Relaxed structures from a DFT study of N on O's site in Al2O3 (R-3c)

They can include metastable forms, forms that only their symmetry keeps from distorting, and reference structures, such as a clean host or a free molecule. Many lattices were held, and may come from another functional. Learned potentials proposed many of the starting structures, and made any amorphous part.

A supercell with the defect (32 Al, 1 N and 47 O atoms, charge +2, net moment 1 μB), relaxed in r2SCAN:
80
Lattice="4.7596 8.2438 0 9.5191 0 0 4.7596 -2.7479 -8.6642" pbc="T T T"
Al 14.199 -0.14 -8.451
Al 9.497 0 -8.443
Al 11.868 4.147 -8.443
Al 16.676 4.105 -8.42
O 5.682 -1.43 -7.586
O 10.418 -1.37 -7.594
O 12.557 -0.159 -7.624
O 7.846 -0.1 -7.572
O 10.238 1.485 -7.595
O 8.049 2.725 -7.567
O 12.871 2.763 -7.626
O 10.252 3.987 -7.57
O 15.012 3.996 -7.602
O 12.635 5.606 -7.589
O 17.378 5.588 -7.576
N 14.745 1.155 -7.107
Al 11.89 1.366 -6.842
Al 9.514 5.47 -6.731
Al 14.279 5.557 -6.744
Al 7.261 1.369 -6.623
Al 7.149 -1.41 -6.265
Al 11.916 -1.381 -6.262
Al 9.574 2.752 -6.254
Al 14.408 2.972 -6.232
O 13.821 1.231 -5.952
O 4.06 -1.496 -5.427
O 8.807 -1.482 -5.421
O 6.496 0.08 -5.376
O 11.252 0.152 -5.41
O 8.659 1.39 -5.382
O 11.304 2.586 -5.433
O 6.474 2.665 -5.386
O 8.829 4.217 -5.399
O 13.56 4.268 -5.396
O 10.997 5.475 -5.404
O 15.746 5.498 -5.422
Al 9.527 -0.018 -4.573
Al 11.92 4.122 -4.554
Al 4.85 -0.089 -4.549
Al 7.176 4.152 -4.548
Al 9.542 5.466 -4.091
Al 14.288 5.506 -4.074
Al 7.171 1.396 -4.027
Al 11.773 1.375 -3.993
O 3.325 0.044 -3.338
O 5.479 1.265 -3.293
O 12.646 2.824 -3.291
O 15.014 7.001 -3.264
O 8.061 -0.01 -3.239
O 10.196 1.268 -3.214
O 7.873 2.881 -3.217
O 5.686 4.133 -3.249
O 10.458 4.095 -3.239
O 7.886 5.393 -3.246
O 12.627 5.372 -3.228
O 10.252 6.961 -3.239
Al 4.759 2.76 -2.415
Al 9.501 2.765 -2.382
Al 7.139 6.886 -2.438
Al 11.902 6.864 -2.404
Al 4.762 0.041 -1.941
Al 9.496 -0.014 -1.914
Al 7.12 4.124 -1.915
Al 11.885 4.119 -1.9
O 1.64 -0.102 -1.102
O 6.392 -0.134 -1.093
O 4.011 1.495 -1.1
O 8.752 1.466 -1.087
O 6.195 2.739 -1.1
O 4.017 4.002 -1.089
O 6.411 5.618 -1.086
O 13.339 6.849 -1.077
O 8.562 6.935 -1.14
O 10.947 2.76 -1.035
O 8.791 4.015 -1.045
O 11.129 5.565 -1.024
Al 9.427 5.593 -0.362
Al 7.086 1.349 -0.248
Al 2.372 1.374 -0.239
Al 4.754 5.481 -0.25

A supercell with the defect (32 Al, 1 N and 47 O atoms, charge +2, net moment 1 μB), relaxed in HSE06:
80
Lattice="4.7596 8.2438 0 9.5191 0 0 4.7596 -2.7479 -8.6642" pbc="T T T"
Al 14.198 -0.143 -8.453
Al 9.494 -0.001 -8.442
Al 11.868 4.147 -8.439
Al 16.676 4.105 -8.417
O 5.682 -1.43 -7.586
O 10.418 -1.368 -7.594
O 12.555 -0.158 -7.624
O 7.846 -0.1 -7.571
O 10.235 1.486 -7.596
O 8.048 2.724 -7.565
O 12.871 2.764 -7.628
O 10.251 3.987 -7.569
O 15.012 3.998 -7.602
O 12.634 5.607 -7.587
O 17.378 5.59 -7.575
N 14.734 1.149 -7.1
Al 11.885 1.368 -6.85
Al 9.515 5.47 -6.732
Al 14.278 5.562 -6.746
Al 7.262 1.367 -6.621
Al 7.149 -1.408 -6.261
Al 11.917 -1.38 -6.259
Al 9.573 2.753 -6.253
Al 14.413 2.983 -6.229
O 13.843 1.232 -5.977
O 4.062 -1.495 -5.426
O 8.809 -1.482 -5.42
O 6.502 0.08 -5.37
O 11.255 0.154 -5.411
O 8.661 1.39 -5.381
O 11.306 2.585 -5.433
O 6.475 2.665 -5.388
O 8.83 4.218 -5.399
O 13.559 4.27 -5.394
O 10.996 5.475 -5.403
O 15.746 5.497 -5.422
Al 9.528 -0.019 -4.574
Al 11.919 4.122 -4.553
Al 4.86 -0.096 -4.545
Al 7.176 4.152 -4.549
Al 9.542 5.464 -4.09
Al 14.288 5.507 -4.072
Al 7.173 1.391 -4.025
Al 11.774 1.374 -3.991
O 3.327 0.044 -3.339
O 5.48 1.263 -3.293
O 12.646 2.823 -3.291
O 15.016 7.001 -3.263
O 8.064 -0.011 -3.235
O 10.197 1.267 -3.215
O 7.872 2.879 -3.218
O 5.686 4.132 -3.249
O 10.459 4.093 -3.239
O 7.886 5.392 -3.246
O 12.627 5.371 -3.227
O 10.252 6.958 -3.235
Al 4.759 2.76 -2.416
Al 9.501 2.764 -2.384
Al 7.14 6.886 -2.439
Al 11.903 6.863 -2.403
Al 4.761 0.042 -1.938
Al 9.496 -0.015 -1.912
Al 7.119 4.123 -1.914
Al 11.884 4.119 -1.898
O 1.64 -0.103 -1.101
O 6.392 -0.135 -1.092
O 4.01 1.495 -1.099
O 8.751 1.466 -1.088
O 6.193 2.739 -1.101
O 4.016 4.002 -1.09
O 6.411 5.617 -1.086
O 13.338 6.848 -1.076
O 8.561 6.936 -1.14
O 10.946 2.759 -1.036
O 8.791 4.014 -1.047
O 11.127 5.565 -1.022
Al 9.424 5.593 -0.367
Al 4.754 5.481 -0.251
Al 7.084 1.349 -0.249
Al 2.37 1.374 -0.239

A supercell with the defect (32 Al, 1 N and 47 O atoms, charge +2, net moment 1 μB), relaxed in PBEsol:
80
Lattice="4.7596 8.2438 0 9.5191 0 0 4.7596 -2.7479 -8.6642" pbc="T T T"
Al 14.204 -0.13 -8.448
Al 9.497 0 -8.439
Al 11.871 4.147 -8.441
Al 16.678 4.107 -8.419
O 5.684 -1.43 -7.587
O 10.421 -1.368 -7.592
O 12.557 -0.159 -7.625
O 7.843 -0.101 -7.574
O 10.237 1.486 -7.592
O 8.05 2.726 -7.567
O 12.873 2.766 -7.614
O 10.253 3.986 -7.57
O 15.012 4 -7.606
O 12.634 5.607 -7.589
O 17.379 5.592 -7.577
N 14.75 1.157 -7.107
Al 11.892 1.364 -6.841
Al 9.513 5.469 -6.732
Al 14.28 5.555 -6.746
Al 7.242 1.372 -6.633
Al 7.149 -1.411 -6.265
Al 11.915 -1.381 -6.261
Al 9.571 2.749 -6.251
Al 14.402 2.969 -6.234
O 13.824 1.218 -5.961
O 4.058 -1.498 -5.426
O 8.807 -1.482 -5.421
O 6.496 0.076 -5.37
O 11.255 0.154 -5.41
O 8.652 1.39 -5.382
O 11.305 2.585 -5.432
O 6.47 2.663 -5.384
O 8.828 4.218 -5.399
O 13.557 4.272 -5.396
O 10.993 5.476 -5.405
O 15.743 5.497 -5.422
Al 9.527 -0.016 -4.578
Al 11.917 4.124 -4.556
Al 4.845 -0.087 -4.549
Al 7.173 4.152 -4.55
Al 9.541 5.466 -4.088
Al 14.287 5.508 -4.072
Al 7.172 1.398 -4.028
Al 11.776 1.376 -3.992
O 3.326 0.043 -3.335
O 5.477 1.264 -3.294
O 12.647 2.827 -3.29
O 15.014 7.003 -3.264
O 8.06 -0.011 -3.241
O 10.193 1.267 -3.217
O 7.872 2.884 -3.218
O 5.687 4.135 -3.248
O 10.46 4.094 -3.24
O 7.886 5.393 -3.244
O 12.626 5.371 -3.228
O 10.249 6.961 -3.235
Al 4.762 2.76 -2.416
Al 9.501 2.765 -2.384
Al 7.14 6.886 -2.439
Al 11.902 6.863 -2.405
Al 4.763 0.038 -1.936
Al 9.497 -0.014 -1.913
Al 7.121 4.126 -1.912
Al 11.888 4.118 -1.901
O 1.642 -0.102 -1.104
O 6.396 -0.136 -1.092
O 4.013 1.496 -1.1
O 8.754 1.469 -1.091
O 6.195 2.739 -1.1
O 4.02 4.001 -1.089
O 6.413 5.62 -1.083
O 13.34 6.849 -1.078
O 8.563 6.932 -1.134
O 10.948 2.762 -1.037
O 8.792 4.014 -1.045
O 11.134 5.565 -1.022
Al 9.435 5.584 -0.35
Al 7.09 1.35 -0.252
Al 4.755 5.482 -0.25
Al 2.373 1.375 -0.244

A supercell with the defect (32 Al, 1 N and 47 O atoms, charge +2, net moment 1 μB), relaxed in RPBE:
80
Lattice="4.7596 8.2438 0 9.5191 0 0 4.7596 -2.7479 -8.6642" pbc="T T T"
Al 14.203 -0.13 -8.448
Al 9.497 0 -8.44
Al 11.87 4.147 -8.442
Al 16.677 4.105 -8.418
O 5.68 -1.43 -7.587
O 10.416 -1.369 -7.593
O 12.557 -0.156 -7.626
O 7.844 -0.097 -7.575
O 10.238 1.482 -7.593
O 8.045 2.725 -7.568
O 12.867 2.766 -7.615
O 10.254 3.99 -7.571
O 15.013 4.001 -7.604
O 12.636 5.604 -7.59
O 17.38 5.587 -7.577
N 14.756 1.163 -7.115
Al 11.892 1.365 -6.84
Al 9.512 5.469 -6.732
Al 14.28 5.553 -6.746
Al 7.245 1.373 -6.632
Al 7.149 -1.412 -6.267
Al 11.914 -1.381 -6.261
Al 9.573 2.749 -6.251
Al 14.402 2.967 -6.232
O 13.815 1.224 -5.945
O 4.055 -1.495 -5.426
O 8.805 -1.478 -5.422
O 6.494 0.073 -5.371
O 11.252 0.151 -5.41
O 8.657 1.39 -5.382
O 11.302 2.589 -5.433
O 6.47 2.666 -5.384
O 8.826 4.214 -5.399
O 13.554 4.267 -5.396
O 10.997 5.476 -5.405
O 15.747 5.497 -5.422
Al 9.529 -0.016 -4.578
Al 11.917 4.123 -4.556
Al 4.843 -0.086 -4.549
Al 7.174 4.153 -4.55
Al 9.541 5.466 -4.089
Al 14.286 5.508 -4.072
Al 7.173 1.398 -4.026
Al 11.778 1.376 -3.995
O 3.323 0.043 -3.337
O 5.479 1.268 -3.295
O 12.651 2.822 -3.294
O 15.016 7 -3.264
O 8.057 -0.011 -3.242
O 10.197 1.271 -3.217
O 7.875 2.881 -3.217
O 5.684 4.135 -3.249
O 10.457 4.094 -3.24
O 7.889 5.396 -3.244
O 12.628 5.374 -3.228
O 10.252 6.958 -3.236
Al 4.762 2.76 -2.417
Al 9.502 2.765 -2.383
Al 7.141 6.887 -2.44
Al 11.902 6.863 -2.405
Al 4.763 0.039 -1.937
Al 9.497 -0.014 -1.914
Al 7.122 4.126 -1.912
Al 11.888 4.118 -1.901
O 1.641 -0.098 -1.105
O 6.393 -0.134 -1.092
O 4.01 1.493 -1.101
O 8.752 1.465 -1.09
O 6.199 2.738 -1.101
O 4.018 4.004 -1.09
O 6.411 5.616 -1.084
O 13.344 6.849 -1.079
O 8.567 6.932 -1.134
O 10.952 2.763 -1.035
O 8.791 4.017 -1.043
O 11.132 5.559 -1.019
Al 7.089 1.349 -0.252
Al 4.755 5.481 -0.251
Al 9.434 5.585 -0.348
Al 2.373 1.375 -0.244
